Relaxed surfaces of Te3Mg4As2Zn2 (R-3m)

Miller indices refer to the conventional cell with roughly a = 4.1 Å, c = 50.7 Å. A slab's termination, or an adsorbate's site, needn't be the most stable one. Unless it was free, the lattice is the bulk crystal's, which may come from another functional.

A (10-17) slab (8 As, 16 Mg, 12 Te and 8 Zn atoms), relaxed in r2SCAN+rVV10:
44
Lattice="4.1184 0 0 -2.0592 18.8698 0 0 0 27.579" pbc="T T F"
Mg -0.009 17.122 7.857
Te 2.049 0.852 8.312
Zn 2.059 6.898 8.616
Te 2.05 15.681 8.702
As 0 8.179 8.795
Mg -0.006 2.797 9.144
As 2.055 4.553 9.277
Te 0.004 12.087 9.253
Mg 2.062 10.231 9.401
Zn -0.002 5.84 10.109
Mg 2.056 18.45 10.284
Mg 0.004 14.538 10.721
Zn 0.002 8.301 11.309
Te -0.004 2.008 11.87
As 2.062 9.598 12.003
Te -0.001 17.297 12.043
Mg 2.056 4.184 12.058
Mg 0.004 11.544 12.099
Te 2.064 13.681 12.545
As -0.004 6.015 12.588
Zn 2.056 7.326 13.139
Mg 2.057 1.002 13.684
Mg 2.061 16.295 13.895
Zn 2.062 9.971 14.44
Te 2.054 3.616 15.034
As 0.004 11.282 14.991
Te 0.001 0 15.536
Mg -0.004 5.753 15.48
Mg 2.063 13.113 15.521
As 2.056 7.699 15.576
Te 0.004 15.289 15.709
Zn -0.002 8.995 16.27
Mg -0.004 2.759 16.858
Mg 0.003 17.717 17.295
Zn 0.003 11.457 17.47
Mg 2.056 7.066 18.178
Te -0.004 5.21 18.326
As 2.063 12.744 18.302
Mg 0.006 14.5 18.435
As 0 9.118 18.784
Te 2.068 1.616 18.877
Zn 2.06 10.398 18.963
Te 2.069 16.445 19.267
Mg 0.009 0.175 19.722

A (10-11) slab (6 As, 12 Mg, 9 Te and 6 Zn atoms), relaxed in r2SCAN+rVV10 with the first 13 atoms held:
33
Lattice="4.1184 0 0 -2.0592 16.9772 0 0 0 26.6627" pbc="T T F"
Mg 0 11.891 11.322
Mg 0 5.336 11.783
Mg 0 1.888 12.025
Te 2.059 13.702 12.387
Zn 2.059 9.536 12.679
As 2.059 6.979 12.859
Te 2.059 0.25 13.331
As 0 10.497 13.804
Zn 0 7.941 13.983
Te 0 3.775 14.276
Mg 2.059 15.589 14.638
Mg 2.059 12.141 14.88
Mg 2.059 5.586 15.34
Te 0.024 3.33 7.09
Mg 2.077 4.972 8.326
Mg 2.075 1.857 8.488
As 0.001 6.745 9.225
Zn -0.002 9.138 9.608
Te 2.043 16.919 9.636
As 2.057 10.333 10.266
Zn 2.061 7.49 10.457
Te 2.061 3.51 10.838
Mg -0.01 15.571 11.091
Mg 2.07 1.905 15.572
Te -0.002 13.966 15.825
Zn -0.001 9.987 16.206
As 0.002 7.144 16.397
Te 0.017 0.557 17.027
Zn 2.061 8.339 17.055
As 2.058 10.732 17.438
Mg -0.016 15.62 18.175
Mg -0.018 12.505 18.337
Te 2.036 14.147 19.573

A (01-18) slab (16 As, 32 Mg, 24 Te and 16 Zn atoms), relaxed in r2SCAN+rVV10 with the first 30 atoms held:
88
Lattice="8.2367 0 0 0 19.4235 0 0 0 26.759" pbc="T T F"
Zn 0 8.117 11.718
Zn 4.118 8.117 11.718
Mg 0 3.354 11.771
Mg 4.118 3.354 11.771
Zn 2.059 6.067 11.931
Zn 6.178 6.067 11.931
Mg 2.059 10.83 11.879
Mg 6.178 10.83 11.879
Te 0 0.68 12.996
Te 4.118 0.68 12.996
As 2.059 8.302 13.186
As 6.178 8.302 13.186
Mg 2.059 18.017 13.188
Mg 6.178 18.017 13.188
Te 0 15.931 13.38
Te 4.118 15.931 13.38
As 2.059 4.136 13.573
As 6.178 4.136 13.573
Mg 2.059 13.844 13.571
Mg 6.178 13.844 13.571
Te 0 11.758 13.763
Te 4.118 11.758 13.763
Zn 2.059 6.37 14.828
Zn 6.178 6.37 14.828
Mg 2.059 1.608 14.88
Mg 6.178 1.608 14.88
Zn 0 4.321 15.041
Zn 4.118 4.321 15.041
Mg 0 9.084 14.988
Mg 4.118 9.084 14.988
Te 0 18.669 6.588
As 2.051 7.235 7.187
As 6.185 7.235 7.187
Te 0 14.543 7.445
Te 4.118 15.196 7.451
Mg 1.743 16.694 7.493
Mg 6.493 16.694 7.493
Zn 0 7.223 8.436
Zn 4.118 7.232 8.406
Mg 2.066 5.176 8.899
Mg 6.17 5.176 8.899
Zn 2.085 9.025 8.881
Zn 6.151 9.025 8.881
Mg 0 0.421 9.124
Mg 4.118 12.718 9.069
Mg 0 12.482 9.262
Te 2.053 2.475 9.627
Te 6.184 2.475 9.627
As 4.118 10.067 9.869
As 0 9.953 9.954
Mg 4.118 0.51 10.13
Te 2.037 17.819 10.2
Te 6.2 17.819 10.2
Mg 0 15.642 10.347
Mg 4.118 15.839 10.289
As 0 5.826 10.581
As 4.118 5.843 10.583
Te 2.08 13.581 10.741
Te 6.156 13.581 10.741
Te 2.038 18.28 16.018
Te 6.199 18.28 16.018
As 0 6.595 16.176
As 4.118 6.612 16.178
Mg 4.118 16.219 16.412
Mg 0 16.022 16.47
Mg 0 11.927 16.629
Te 2.081 14.042 16.559
Te 6.156 14.042 16.559
As 4.118 2.484 16.805
As 0 2.371 16.89
Te 2.066 9.963 17.132
Te 6.171 9.963 17.132
Mg 4.118 19.379 17.497
Mg 4.118 12.017 17.636
Mg 0 19.143 17.69
Zn 2.033 3.413 17.878
Zn 6.204 3.413 17.878
Mg 2.052 7.261 17.86
Mg 6.185 7.261 17.86
Zn 4.118 5.215 18.323
Zn 0 5.206 18.353
Mg 2.375 15.168 19.266
Mg 5.862 15.168 19.266
Te 0 16.666 19.308
Te 4.118 17.319 19.314
As 2.067 5.203 19.572
As 6.17 5.203 19.572
Te 4.118 13.192 20.171

A (0 1 -1 11) slab (8 As, 16 Mg, 12 Te and 8 Zn atoms), relaxed in r2SCAN+rVV10 with the first 20 atoms held:
44
Lattice="4.1184 0 0 2.0592 21.3971 0 0 0 25.8341" pbc="T T F"
Mg 2.059 0.468 10.909
Te 4.118 10.673 11.279
Mg 2.059 12.765 11.392
Zn 4.118 3.13 11.462
Zn 2.059 5.188 11.549
Te 4.118 14.858 11.506
Mg 2.059 16.95 11.619
Te 4.118 19.042 11.733
Mg 4.118 7.85 12.102
As 4.118 0.98 12.806
As 4.118 5.158 13.028
Mg 2.059 19.686 13.732
Te 2.059 8.493 14.102
Mg 4.118 10.585 14.215
Zn 2.059 0.95 14.285
Te 2.059 12.678 14.328
Zn 4.118 3.008 14.372
Mg 4.118 14.77 14.442
Te 2.059 16.862 14.555
Mg 2.059 5.67 14.925
As 4.118 4.93 6.969
Zn 2.059 4.776 8.186
Mg 4.118 2.623 8.357
Te 2.057 12.739 8.415
Te 2.061 16.993 8.586
Mg 4.116 14.694 8.678
Te 2.052 21.223 8.737
Zn 4.118 6.476 8.903
Mg 4.116 19.035 8.867
Mg 2.059 10.081 9.513
As 2.058 7.361 10.033
As 2.059 3.089 10.103
As 2.059 3.049 15.731
As 4.119 20.175 15.801
Mg 4.118 17.454 16.321
Zn 2.06 21.059 16.931
Mg 2.061 8.501 16.967
Te 4.125 6.312 17.097
Te 4.117 10.543 17.248
Mg 2.062 12.842 17.156
Te 4.121 14.796 17.419
Mg 4.119 3.515 17.477
Zn 2.059 1.362 17.648
As 4.119 1.208 18.865

A (0001) slab (2 As, 4 Mg, 3 Te and 2 Zn atoms), relaxed in r2SCAN+rVV10:
11
Lattice="4.1184 0 0 -2.0592 3.5666 0 0 0 29.5729" pbc="T T F"
Zn 0 0 7.478
As 0 2.378 7.862
Mg 2.059 1.189 9.609
Te 0 0 11.341
Mg 2.059 1.189 13.065
Te 0 2.378 14.786
Mg 0 0 16.507
Te 2.059 1.189 18.232
Mg 0 0 19.963
As 0 2.378 21.71
Zn 2.059 1.189 22.094

A (01-15) slab (8 As, 16 Mg, 12 Te and 8 Zn atoms), relaxed in r2SCAN+rVV10:
44
Lattice="4.1184 0 0 2.0592 17.9485 0 0 0 29.9577" pbc="T T F"
Mg 2.045 2.811 8.002
Te 2.061 0.25 8.681
As 4.103 4.052 8.837
Mg 2.058 16.284 9.593
Te 4.115 14.327 9.752
Zn 4.122 6.216 9.954
Zn 2.055 4.338 10.493
Mg 4.108 1.628 10.583
Mg 2.064 12.3 10.733
Te 4.124 10.425 10.836
As 2.064 6.825 11.052
As 2.046 2.678 12.281
Te 2.054 17.241 12.267
Mg 4.122 8.163 12.577
Mg 4.116 15.159 12.584
Zn 2.064 5.223 13.032
Te 2.058 13.32 13.41
Zn 4.109 3.232 13.648
Mg 4.119 11.233 13.61
Mg 2.053 0.465 14.024
Te 2.061 9.22 14.33
As 4.126 5.697 14.371
As 4.111 1.621 15.587
Te 4.117 16.046 15.628
Mg 2.066 6.852 15.934
Zn 4.127 4.086 16.31
Mg 2.058 14.033 16.348
Te 4.119 11.946 16.547
Zn 2.054 2.094 16.926
Mg 2.062 10.107 17.374
Mg 2.056 17.103 17.381
As 2.072 4.64 17.677
Te 4.123 8.025 17.691
As 2.054 0.492 18.906
Te 2.054 14.841 19.122
Mg 4.113 12.966 19.224
Mg 4.129 5.689 19.374
Zn 2.063 2.98 19.465
Zn 4.114 1.101 20.004
Te 2.063 10.939 20.205
Mg 4.119 8.982 20.364
As 4.133 3.266 21.121
Te 2.057 7.067 21.277
Mg 2.074 4.506 21.955

A (1 0 -1 10) slab (16 As, 32 Mg, 24 Te and 16 Zn atoms), relaxed in r2SCAN+rVV10 with the first 38 atoms held:
88
Lattice="8.2367 0 0 0 20.6919 0 0 0 25.9965" pbc="T T F"
Mg 2.059 4.828 11.034
Mg 6.178 4.828 11.034
As 0 15.17 11.036
As 4.118 15.17 11.036
Mg 2.059 17.134 11.11
Mg 6.178 17.134 11.11
Te 0 19.234 11.089
Te 4.118 19.234 11.089
Mg 0 1.32 12.044
Mg 4.118 1.32 12.044
Te 2.059 7.606 11.989
Te 6.178 7.606 11.989
Mg 0 9.706 11.967
Mg 4.118 9.706 11.967
As 2.059 11.669 12.041
As 6.178 11.669 12.041
Zn 0 13.073 12.509
Zn 4.118 13.073 12.509
Te 0 4.098 12.998
Te 4.118 4.098 12.998
Zn 0 15.816 13.488
Zn 4.118 15.816 13.488
Te 2.059 0.591 14.008
Te 6.178 0.591 14.008
Mg 0 6.877 13.953
Mg 4.118 6.877 13.953
As 2.059 17.219 13.955
As 6.178 17.219 13.955
Mg 0 19.183 14.03
Mg 4.118 19.183 14.03
Te 0 9.655 14.908
Te 4.118 9.655 14.908
Mg 2.059 11.755 14.886
Mg 6.178 11.755 14.886
Mg 2.059 3.369 14.963
Mg 6.178 3.369 14.963
As 0 13.718 14.96
As 4.118 13.718 14.96
Te 0 0.268 7.013
Te 2.082 17.153 8.036
Te 6.155 17.153 8.036
Zn 0 11.892 8.109
Zn 4.118 11.891 8.109
As 2.056 13.2 8.081
As 6.181 13.2 8.081
Mg 0 2.667 8.319
Mg 4.118 15.325 8.392
Mg 0 15.368 8.369
Mg 4.118 3.188 8.709
Te 4.118 5.828 8.739
Mg 1.749 19.747 8.909
Mg 6.488 19.747 8.909
Te 0 5.432 8.975
As 0 9.621 9.076
As 4.118 9.626 9.075
Mg 2.011 7.829 9.164
Mg 6.226 7.829 9.164
Zn 2.077 11.028 9.664
Zn 6.16 11.028 9.664
Te 2.119 1.974 10.051
Te 6.118 1.974 10.051
Zn 2.063 13.772 10.53
Zn 6.174 13.772 10.53
Zn 2.055 15.117 15.467
Zn 6.181 15.117 15.467
Te 2 6.223 15.946
Te 6.237 6.223 15.946
Zn 2.041 17.86 16.333
Zn 6.195 17.86 16.333
Mg 2.108 0.368 16.833
Mg 6.129 0.368 16.833
As 0 19.263 16.921
As 4.118 19.268 16.921
Te 4.118 2.765 17.022
Mg 2.369 9.142 17.088
Mg 5.868 9.142 17.088
Te 0 2.369 17.258
Mg 0 5.008 17.287
Mg 4.118 13.52 17.628
Mg 0 13.564 17.605
Mg 4.118 5.529 17.677
As 2.062 15.689 17.916
As 6.174 15.689 17.916
Zn 0 16.998 17.887
Zn 4.118 16.997 17.887
Te 2.036 11.736 17.96
Te 6.2 11.736 17.96
Te 4.118 7.929 18.983

A (10-14) slab (12 As, 24 Mg, 18 Te and 12 Zn atoms), relaxed in r2SCAN+rVV10 with the first 28 atoms held:
66
Lattice="8.2367 0 0 0 17.5906 0 0 0 24.6214" pbc="T T F"
Te 0 14.911 10.382
Te 4.118 14.911 10.382
Te 2.059 0.964 10.594
Te 6.178 0.964 10.594
Te 0 4.608 10.806
Te 4.118 4.608 10.806
Mg 2.059 6.596 11.482
Mg 6.178 6.596 11.482
Zn 0 10.891 11.511
Zn 4.118 10.891 11.511
As 0 8.423 12.204
As 4.118 8.423 12.204
Mg 0 17.215 12.205
Mg 4.118 17.215 12.205
Mg 2.059 3.268 12.417
Mg 6.178 3.268 12.417
As 2.059 12.06 12.418
As 6.178 12.06 12.418
Zn 2.059 9.592 13.11
Zn 6.178 9.592 13.11
Mg 0 13.887 13.139
Mg 4.118 13.887 13.139
Te 2.059 15.875 13.816
Te 6.178 15.875 13.816
Te 0 1.928 14.028
Te 4.118 1.928 14.028
Te 2.059 5.572 14.239
Te 6.178 5.572 14.239
Te 0.025 17.166 6.97
Te 2.127 3.665 7.139
Te 6.137 3.653 7.145
Mg 0.011 5.358 8.126
Mg 4.13 5.563 8.086
Mg 0.02 2.089 8.284
Zn 2.051 9.85 8.587
Zn 6.184 9.851 8.588
As 2.064 7.439 8.683
As 6.177 7.44 8.681
Mg 4.129 2.56 8.886
Mg 1.807 16.395 8.932
Mg 6.457 16.41 8.918
As 0 11.16 9.006
As 4.117 11.152 8.995
Zn 0.001 8.37 9.724
Zn 4.12 8.422 9.721
Mg 2.079 12.788 9.901
Mg 6.158 12.79 9.896
Mg 4.138 7.694 14.725
Mg 8.217 7.695 14.72
Zn 2.058 12.113 14.897
Zn 6.176 12.061 14.901
As 2.059 9.323 15.616
As 6.179 9.331 15.626
Mg 6.167 0.333 15.736
Mg 0.252 4.089 15.69
Mg 3.839 4.073 15.704
As 4.119 13.044 15.94
As 8.232 13.044 15.938
Zn 0.008 10.633 16.034
Zn 4.112 10.632 16.033
Mg 2.039 0.804 16.338
Mg 6.165 14.92 16.535
Mg 2.048 15.125 16.495
Te 4.159 16.83 17.476
Te 8.169 16.819 17.483
Te 2.034 3.317 17.652

A (11-20) slab (10 As, 20 Mg, 15 Te and 10 Zn atoms), relaxed in r2SCAN+rVV10:
55
Lattice="7.1332 0 0 2.3777 16.9356 0 0 0 22.5567" pbc="T T F"
Te 2.88 3.504 6.698
Te 6.631 13.432 6.698
Te 0 0 6.944
As 7.166 6.784 7.065
As 2.345 10.151 7.065
Mg 4.911 1.751 7.46
Mg 4.946 5.253 7.489
Zn 2.279 7.732 7.463
Zn 7.232 9.204 7.463
Mg 4.565 11.683 7.489
Mg 4.6 15.185 7.46
Mg 1.584 5.091 8.86
Mg 7.927 11.845 8.86
Mg 1.274 1.641 8.972
Mg 8.237 15.295 8.972
Te 3.567 0 9.228
Te 6.25 3.471 9.243
Zn 6.118 7.505 9.236
Zn 3.393 9.431 9.236
Te 3.261 13.465 9.243
As 3.677 6.787 9.269
As 5.834 10.148 9.269
Te 0 0 11.278
Mg 4.889 1.771 11.278
Te 2.568 3.416 11.278
Mg 4.854 5.227 11.278
As 7.24 6.701 11.278
Zn 2.405 7.69 11.278
Zn 7.106 9.245 11.278
As 2.271 10.235 11.278
Mg 4.657 11.709 11.278
Te 6.943 13.52 11.278
Mg 4.622 15.165 11.278
Te 3.567 0 13.329
Te 6.25 3.471 13.314
As 3.677 6.787 13.288
Zn 6.118 7.505 13.321
Zn 3.393 9.431 13.321
As 5.834 10.148 13.288
Te 3.261 13.465 13.314
Mg 1.274 1.641 13.585
Mg 8.237 15.295 13.585
Mg 1.584 5.091 13.697
Mg 7.927 11.845 13.697
Mg 4.911 1.751 15.096
Mg 4.946 5.253 15.068
Zn 2.279 7.732 15.093
Zn 7.232 9.204 15.093
Mg 4.565 11.683 15.068
Mg 4.6 15.185 15.096
As 7.166 6.784 15.492
As 2.345 10.151 15.492
Te 0 0 15.612
Te 2.88 3.504 15.859
Te 6.631 13.432 15.859

A (1 0 -1 16) slab (10 As, 20 Mg, 15 Te and 10 Zn atoms), relaxed in r2SCAN+rVV10 with the first 13 atoms held:
55
Lattice="4.1184 0 0 0 25.4685 0 0 0 24.9767" pbc="T T F"
Te 2.059 23.323 10.702
Te 0 14.295 11.903
As 0 4.486 12.193
Mg 0 17.218 12.196
Zn 2.059 5.959 12.326
Mg 2.059 12.255 12.406
Te 0 20.141 12.488
Mg 2.059 2.558 12.571
Zn 2.059 8.854 12.651
As 0 10.327 12.784
Mg 0 23.064 12.781
Te 0 0.519 13.073
Te 2.059 16.958 14.275
Te 0 9.175 6.968
As 0 24.594 7.418
Te 0 14.768 7.618
Mg 0 11.915 7.748
Zn 2.059 0.326 7.793
Mg 2.059 7.423 7.751
As 0 5.288 7.895
Mg 2.059 22.729 7.911
Te 0 20.473 8.097
Zn 2.059 4.023 8.199
Mg 0 17.593 8.269
As 2.059 1.992 9.643
Te 2.059 11.578 9.603
Mg 2.059 14.524 9.625
Mg 0 9.437 9.899
Zn 0 3.358 9.971
Te 2.059 17.455 10.132
Mg 0 25.32 10.079
Zn 0 6.153 10.231
Mg 2.059 20.406 10.302
As 2.059 7.675 10.464
As 2.059 7.138 14.513
Zn 0 8.661 14.746
Mg 2.059 19.876 14.675
Te 2.059 22.827 14.845
Mg 0 14.962 14.898
Zn 0 11.455 15.006
Mg 0 5.376 15.078
As 2.059 12.822 15.334
Mg 2.059 0.289 15.352
Te 2.059 3.235 15.374
Mg 0 22.688 16.708
Zn 2.059 10.791 16.777
Te 0 19.809 16.88
As 0 9.525 17.081
Mg 2.059 17.553 17.065
Mg 0 2.898 17.229
Mg 2.059 7.391 17.226
Zn 2.059 14.487 17.184
Te 0 0.045 17.358
As 0 15.688 17.559
Te 0 5.639 18.009
